Relaxed structures: Ima2 Ca2Ga2O5(110) on Fd-3m Si(100)

2 cells of Ca2Ga2O5(110) on 6 of Si(100), with [1-1-1] along [01-3]; the film is strained by +4.4% and +1.6% in the plane and −2.1% along its normal. The learned potential PET-MAD placed the film on the substrate, for up to three pairs of terminations. DFT then relaxed up to 6 Å on each side of the interface, with the rest of the substrate held and the rest of the film rigid, and the same atoms of each slab alone.

The interface (32 Ca, 32 Ga, 12 H, 80 O and 102 Si atoms), relaxed in r2SCAN+rVV10:
258
Lattice="3.8403 7.6806 0 -7.6806 7.6806 0 0 0 57.6" pbc="T T F"
H -1.918 5.5 6.63
H 1.923 5.5 6.63
H -5.758 9.34 6.63
H -1.918 9.34 6.63
H 1.923 9.34 6.63
H -1.918 13.18 6.63
H -1.926 3.691 7.779
H -5.766 7.531 7.779
H -1.926 7.531 7.779
H 1.915 7.531 7.779
H -5.766 11.371 7.779
H -1.926 11.371 7.779
Si -1.92 2.223 8.003
Si -5.761 6.063 8.003
Si -1.92 6.063 8.003
Si 1.92 6.063 8.003
Si -5.761 9.904 8.003
Si -1.92 9.904 8.003
Si -0.001 1.896 9.294
Si -3.842 5.736 9.294
Si -0.001 5.736 9.294
Si -3.842 9.576 9.294
Si -0.001 9.576 9.294
Si -3.842 13.416 9.294
Si 0 3.818 10.651
Si -3.84 7.658 10.651
Si 0 7.658 10.651
Si -3.84 11.499 10.651
Si 0 11.499 10.651
Si -3.84 15.339 10.651
Si -1.921 3.842 12.007
Si 1.92 3.842 12.007
Si -5.761 7.683 12.007
Si -1.921 7.683 12.007
Si 1.92 7.683 12.007
Si -1.921 11.523 12.007
Si -1.92 1.92 13.362
Si -5.76 5.76 13.362
Si -1.92 5.76 13.362
Si 1.92 5.76 13.362
Si -5.76 9.601 13.362
Si -1.92 9.601 13.362
Si 0 1.92 14.719
Si -3.84 5.76 14.719
Si 0 5.76 14.719
Si -3.84 9.601 14.719
Si 0 9.601 14.719
Si -3.84 13.441 14.719
Si 0 0 16.077
Si -3.84 3.84 16.077
Si 0 3.84 16.077
Si -3.84 7.681 16.077
Si 0 7.681 16.077
Si -3.84 11.521 16.077
Si -1.92 3.84 17.435
Si 1.92 3.84 17.435
Si -5.76 7.681 17.435
Si -1.92 7.681 17.435
Si 1.92 7.681 17.435
Si -1.92 11.521 17.435
Si -1.92 1.92 18.793
Si -5.76 5.76 18.793
Si -1.92 5.76 18.793
Si 1.92 5.76 18.793
Si -5.76 9.601 18.793
Si -1.92 9.601 18.793
Si 0 1.92 20.15
Si -3.84 5.76 20.15
Si 0 5.76 20.15
Si -3.84 9.601 20.15
Si 0 9.601 20.15
Si -3.84 13.441 20.15
Si 0 0 21.508
Si -3.84 3.84 21.508
Si 0 3.84 21.508
Si -3.84 7.681 21.508
Si 0 7.681 21.508
Si -3.84 11.521 21.508
Si -1.92 3.84 22.866
Si 1.92 3.84 22.866
Si -5.76 7.681 22.866
Si -1.92 7.681 22.866
Si 1.92 7.681 22.866
Si -1.92 11.521 22.866
Si -1.92 1.92 24.224
Si -5.76 5.76 24.224
Si -1.92 5.76 24.224
Si 1.92 5.76 24.224
Si -5.76 9.601 24.224
Si -1.92 9.601 24.224
Si -3.849 9.544 25.538
Si -3.828 13.474 25.544
Si -0.013 2.015 25.573
Si -3.835 5.69 25.578
Si 0.001 5.761 25.632
Si 0 9.565 25.617
Si -7.632 7.767 26.847
Si -3.877 11.502 26.79
Si -3.838 7.609 26.887
Si -0.067 7.667 27.03
Si 0.001 11.464 26.999
Si 0.035 3.869 27.06
Si 1.99 7.602 28.231
Si -5.736 7.796 28.233
Si -2.036 11.478 28.207
Si -5.628 11.443 28.342
Si -1.935 3.96 28.441
Si -2.04 7.621 28.394
Si -2.579 13.487 29.293
Si -1.609 1.863 29.472
Si 2.596 5.729 29.549
Si -2.67 9.614 29.537
Si -5.133 9.571 29.715
Si -2.037 5.805 29.924
Ga -4.418 5.739 30.631
O -1.55 1.579 31.024
O -1.935 9.714 31.068
O 2.194 5.738 31.164
Ca 0.229 9.206 31.922
Ca -3.334 13 32.103
O -4.854 5.35 32.419
O 0.107 3.912 32.533
Ga 0.925 5.533 32.515
O -3.717 7.787 32.605
Ga -2.942 9.409 32.601
Ca -6.243 9.644 32.61
O -6.794 7.414 32.704
O -2.882 3.415 32.782
Ca -2.381 5.81 32.947
O -0.204 6.981 32.88
O -4.098 10.82 32.955
Ga -5.152 6.953 33.52
Ga -1.272 3.166 33.579
O 2.081 5.491 34.029
O -1.621 9.353 33.953
Ca -0.755 11.563 34.292
Ca 3.188 7.578 34.384
Ga -0.352 7.987 34.499
Ga -4.317 11.842 34.53
O -0.042 2.192 34.654
O 1.23 8.828 34.673
O -2.786 12.8 34.698
O -3.858 6.112 34.843
O -1.614 4.443 34.903
O -5.497 8.213 34.906
Ca 0.514 4.68 35.745
Ca -3.307 8.43 35.72
O -1.2 7.034 35.773
O -5.1 10.857 35.807
Ga -6.4 9.351 36.124
Ga -2.598 5.481 36.171
Ca -1.853 2.476 36.51
Ca -5.692 6.37 36.534
O -0.127 11.495 36.525
O 3.717 7.708 36.57
O 0.495 2.865 37.476
O -1.423 4.769 37.514
O -3.345 6.705 37.476
O -5.263 8.609 37.514
O 1.497 5.537 37.614
O -2.343 9.377 37.614
Ga 2.47 7.099 37.769
Ga -1.37 10.939 37.769
Ca -0.869 7.328 38.026
O 1.215 8.515 38.043
Ca -4.71 11.168 38.026
O -2.625 12.355 38.043
Ga 0.032 4.306 38.702
Ga -3.808 8.146 38.702
Ca -2.984 5.218 39.374
Ca -6.825 9.058 39.374
O -0.331 10.81 39.355
O -4.171 14.65 39.355
Ga 1.089 9.558 39.629
Ga -2.752 13.399 39.629
O -1.199 2.872 39.778
O -5.04 6.712 39.778
O 1.473 3.849 39.923
O -0.434 5.77 39.875
O -2.367 7.689 39.923
O -4.274 9.61 39.875
Ca 1.833 6.189 40.814
Ca -2.007 10.029 40.814
O 0.469 8.339 40.855
O -3.371 12.179 40.855
Ga -1.151 6.961 41.245
Ga -4.991 10.802 41.245
O -2.526 5.361 41.635
O -6.367 9.201 41.635
Ca -0.387 3.99 41.68
Ca -4.228 7.83 41.68
O 1.963 4.333 42.568
O 0.045 6.237 42.606
O -1.877 8.174 42.568
O -3.795 10.077 42.606
O 2.965 7.005 42.706
O -0.875 10.845 42.706
Ga 0.098 0.887 42.86
Ga -3.742 4.727 42.86
O -1.157 2.303 43.135
O -4.997 6.143 43.135
Ca 0.599 8.796 43.118
Ca -3.241 12.636 43.118
Ga 1.5 5.774 43.793
Ga -2.34 9.615 43.793
O -2.703 4.598 44.447
O -6.543 8.438 44.447
Ca -1.516 6.686 44.465
Ca -5.356 10.526 44.465
Ga -1.283 3.346 44.72
Ga -5.123 7.186 44.72
O 0.269 4.34 44.87
O -3.571 8.18 44.87
O 1.034 7.238 44.967
O -0.899 9.158 45.015
O -2.806 11.078 44.967
O -4.739 12.998 45.015
O -1.903 2.127 45.947
O -5.743 5.967 45.947
Ca 3.301 7.657 45.906
Ca -0.539 11.497 45.906
Ga -3.52 12.267 46.337
Ga 0.277 8.355 46.361
O -1.123 6.889 46.668
Ca 1.071 5.375 46.766
Ca -2.684 9.257 46.768
O -4.878 10.81 46.823
O 1.443 7.488 47.611
O -6.901 8.46 47.611
O -0.413 9.602 47.647
O -2.297 11.515 47.663
O -3.176 4.737 47.81
O -4.108 13.518 47.761
Ga -6.096 10.017 47.945
Ga -2.255 6.288 47.955
Ca -5.678 6.513 48.033
Ca -1.938 2.699 48.173
O -3.597 7.632 48.215
O 0.294 3.69 48.329
Ga 2.732 7.084 49.003
Ga -1.113 10.963 49.042
Ca -3.954 11.835 49.431
O -1.141 6.22 49.51
Ca -0.006 8.378 49.636
O -5.199 9.803 49.661
Ga 0.227 4.914 49.82
Ga -3.735 8.596 49.821
O 2.277 8.674 49.792
O 1.908 5.604 49.898
O -2.265 9.639 49.87
O 0.387 10.653 50.025
O -1.761 12.529 50.101
O -7.066 7.252 50.421
Ca 0.233 1.827 50.656
Ca -2.651 4.853 50.75
Ga -5.605 6.429 50.916
O -0.597 3.907 51.073
O -3.978 7.173 51.06

The strained slab of Ima2 Ca2Ga2O5(110) alone (32 Ca, 32 Ga and 80 O atoms), relaxed in r2SCAN+rVV10:
144
Lattice="3.8403 7.6806 0 -7.6806 7.6806 0 0 0 33.6" pbc="T T F"
O -1.482 9.713 6.941
O 1.952 6.377 6.953
Ca 1 8.457 7.22
Ga -0.732 11.311 7.206
O -1.395 12.892 7.53
Ca -3.673 13.201 7.452
O -2.988 3.543 8.034
O -1.018 1.5 8.085
O -3.606 7.734 8.129
O -0.068 4.127 8.217
Ga 0.947 5.614 8.239
O -6.685 7.352 8.242
Ga -2.851 9.387 8.222
Ca -6.423 9.63 8.438
O -4.112 10.792 8.387
Ca -2.261 5.821 8.598
O -0.281 7.058 8.563
Ga -5.094 6.918 9.033
Ga -1.369 2.987 9.088
O 2.158 5.445 9.698
O -1.849 9.394 9.825
Ca 3.122 7.693 9.891
Ga -0.472 8.103 10.127
Ca -0.66 11.426 10.113
Ga -4.217 11.764 10.066
O -3.895 6.038 10.281
O -2.659 12.63 10.325
O 0.026 2.338 10.436
O -1.878 4.261 10.407
O -5.55 8.174 10.441
O 1.063 9.027 10.357
Ca 0.443 4.626 11.29
O -1.182 6.888 11.31
Ca -3.439 8.509 11.349
O -4.94 10.724 11.362
Ga -6.398 9.338 11.719
Ga -2.608 5.475 11.755
Ca -5.771 6.326 12.073
O 3.675 7.667 12.116
Ca -1.817 2.476 12.154
O -0.109 11.563 12.219
O 0.483 2.836 13.059
O -1.435 4.74 13.097
O -3.357 6.676 13.059
O -5.275 8.58 13.097
O 1.486 5.508 13.197
O -2.355 9.348 13.197
Ga 2.458 7.07 13.352
Ga -1.382 10.91 13.352
Ca -0.881 7.299 13.61
O 1.203 8.486 13.626
Ca -4.721 11.139 13.61
O -2.637 12.326 13.626
Ga 0.02 4.277 14.285
Ga -3.82 8.118 14.285
O -0.342 10.781 14.938
O -4.183 14.621 14.938
Ca -2.996 5.189 14.957
Ca -6.836 9.029 14.957
Ga 1.077 9.53 15.212
Ga -2.763 13.37 15.212
O -1.211 2.843 15.361
O -5.051 6.683 15.361
O 1.462 3.82 15.507
O -0.446 5.741 15.459
O -2.378 7.66 15.507
O -4.286 9.581 15.459
Ca 1.822 6.16 16.397
O 0.458 8.31 16.439
Ca -2.019 10 16.397
O -3.383 12.15 16.439
Ga -1.163 6.932 16.829
Ga -5.003 10.773 16.829
O -2.538 5.332 17.219
O -6.378 9.172 17.219
Ca -0.399 3.961 17.264
Ca -4.239 7.801 17.264
O 1.952 4.304 18.151
O 0.034 6.208 18.189
O -1.889 8.145 18.151
O -3.807 10.049 18.189
O 2.954 6.976 18.289
O -0.886 10.816 18.289
Ga 0.086 0.858 18.444
Ga -3.754 4.698 18.444
O -1.169 2.274 18.718
O -5.009 6.114 18.718
Ca 0.587 8.767 18.701
Ca -3.253 12.607 18.701
Ga 1.489 5.746 19.377
Ga -2.351 9.586 19.377
O -2.714 4.569 20.03
Ca -1.527 6.657 20.049
O -6.555 8.409 20.03
Ca -5.368 10.497 20.049
Ga -1.295 3.317 20.304
Ga -5.135 7.157 20.304
O 0.257 4.311 20.453
O -3.583 8.152 20.453
O 1.023 7.209 20.551
O -0.91 9.129 20.599
O -2.818 11.05 20.551
O -4.75 12.969 20.599
O -1.914 2.098 21.53
O -5.755 5.938 21.53
Ca 3.29 7.628 21.489
Ca -0.55 11.468 21.489
Ga 0.265 8.326 21.944
Ga -3.531 12.239 21.92
Ca 1.06 5.346 22.35
O -1.134 6.861 22.252
Ca -2.696 9.228 22.351
O -4.889 10.781 22.406
O 1.431 7.459 23.194
O -6.912 8.431 23.195
O -0.424 9.573 23.23
O -2.309 11.486 23.247
O -4.119 13.489 23.344
O -3.188 4.709 23.394
Ga -2.267 6.259 23.539
Ga -6.107 9.989 23.529
Ca -5.69 6.484 23.616
Ca -1.95 2.67 23.756
O -3.609 7.603 23.799
O 0.282 3.661 23.912
Ga 2.721 7.056 24.587
Ga -1.124 10.934 24.625
Ca -3.965 11.807 25.014
O -1.152 6.192 25.093
Ca -0.017 8.35 25.22
O -5.211 9.774 25.245
Ga 0.215 4.886 25.403
Ga -3.746 8.567 25.405
O 2.265 8.645 25.376
O 1.896 5.576 25.481
O -2.276 9.61 25.453
O 0.375 10.624 25.609
O -1.773 12.5 25.684
O -7.078 7.224 26.005
Ca 0.222 1.798 26.239
Ca -2.663 4.824 26.333
Ga -5.616 6.4 26.499
O -3.99 7.144 26.643
O -0.609 3.878 26.657
